Relaxed structures: CsTlRuF6

In CsTlRuF6, every F atom was replaced by H, Cl or Br. Each began in the structure of CsTlRuF6, and the atoms and the lattice relaxed within its symmetry.

CsTlRuH6 (F-43m), unstable to distortion according to a learned potential, relaxed in PBEsol (GPAW):
{"group": "F-43m", "cell": {"a": 7.72}, "sites": [["Cs", "4a", 0, 0, 0], ["H", "24g", 0.029, 0.25, 0.25], ["Ru", "4c", 0.25, 0.25, 0.25], ["Tl", "4b", 0, 0, 0.5]]}

CsTlRuCl6 (F-43m), spin-polarized, relaxed in PBEsol (GPAW):
{"group": "F-43m", "cell": {"a": 9.839}, "sites": [["Cl", "24g", 0.0144, 0.25, 0.25], ["Cs", "4a", 0, 0, 0], ["Ru", "4c", 0.25, 0.25, 0.25], ["Tl", "4b", 0, 0, 0.5]]}

CsTlRuBr6 (F-43m), spin-polarized, relaxed in PBEsol (GPAW):
{"group": "F-43m", "cell": {"a": 10.281}, "sites": [["Br", "24g", 0.0094, 0.25, 0.25], ["Cs", "4a", 0, 0, 0], ["Ru", "4c", 0.25, 0.25, 0.25], ["Tl", "4b", 0, 0, 0.5]]}
